Relaxed point defects in Zr3TiN4 (R-3m)

Each is one defect in a periodic cell, named by the atoms that it adds and removes. Nearby atoms may have rearranged, and its site needn't be the most stable one. Unless it was free, the lattice is the bulk crystal's, which may come from another functional.

One interstitial He atom (HeN36Ti9Zr27), relaxed in PBEsol with the lattice free:
73
Lattice="4.7589 -0.9105 -10.316 0 -9.17 -10.3103 0 -1.821 -20.632" pbc="T T T"
N 3.259 -10.935 -34.914
Zr 3.184 -9.15 -33.604
Zr 4.758 -6.415 -33.606
N 1.588 -10.073 -32.291
N 3.165 -7.319 -32.281
N 3.17 -9.154 -29.615
Zr 1.588 -10.08 -28.27
Zr 4.757 -10.076 -28.293
Zr 3.179 -7.324 -28.278
N 1.588 -8.242 -26.963
N 3.18 -5.495 -26.965
Ti 0.014 -9.155 -25.787
Ti 3.162 -9.155 -25.787
Ti 1.588 -6.426 -25.796
Ti 4.753 -6.406 -25.804
Ti 3.317 -3.733 -25.844
N 1.588 -10.081 -24.625
N 4.676 -10.025 -24.598
N 0.002 -7.328 -24.624
N 3.175 -7.328 -24.624
N 1.588 -4.693 -24.601
Zr 1.588 -8.25 -23.3
Zr 4.751 -8.24 -23.288
Zr 3.177 -5.504 -23.29
Zr 1.588 -2.736 -23.216
N 0.002 -9.165 -21.969
N 3.174 -9.165 -21.969
N 1.588 -6.409 -21.968
N 0.005 -3.66 -21.977
N 3.171 -3.66 -21.977
Zr 1.588 -10.077 -20.628
Zr 0.003 -7.332 -20.637
Zr 3.173 -7.332 -20.637
Zr 1.588 -4.576 -20.633
Zr 4.754 -4.573 -20.645
Zr 3.177 -1.824 -20.638
N 1.588 -8.248 -19.294
N 0 -5.499 -19.309
N 3.176 -5.499 -19.309
N 1.588 -2.741 -19.305
Zr 3.179 -9.166 -17.977
Zr 1.588 -6.407 -17.985
Zr 4.756 -6.413 -17.962
Zr 0.004 -3.664 -17.983
Zr 3.172 -3.664 -17.983
N 1.588 -4.579 -16.654
N 0.006 -1.828 -16.653
N 3.171 -1.828 -16.653
N 0.001 -7.328 -16.649
N 3.175 -7.328 -16.649
N 4.755 -4.585 -16.649
Ti 1.588 -8.095 -15.515
Ti 3.183 -5.496 -15.488
Ti 4.618 -2.822 -15.528
Ti 1.588 -2.742 -15.485
N 1.588 -6.412 -14.306
N 0.005 -3.666 -14.308
N 3.171 -3.666 -14.308
Zr 1.588 -4.585 -13.001
Zr 0.009 -1.825 -12.982
Zr 3.167 -1.825 -12.982
N 1.588 -2.752 -11.654
N 0.011 -5.498 -11.649
Zr 1.588 -6.425 -10.325
Zr 3.182 -3.663 -10.329
Zr 4.758 -0.914 -10.322
N 0.006 -7.333 -8.983
N 1.588 -4.591 -8.987
N 0.009 -1.832 -8.983
N 3.167 -1.832 -8.983
Zr 1.588 -2.755 -7.658
N 1.588 -0.917 -6.44
He 1.588 -0.942 -4.504
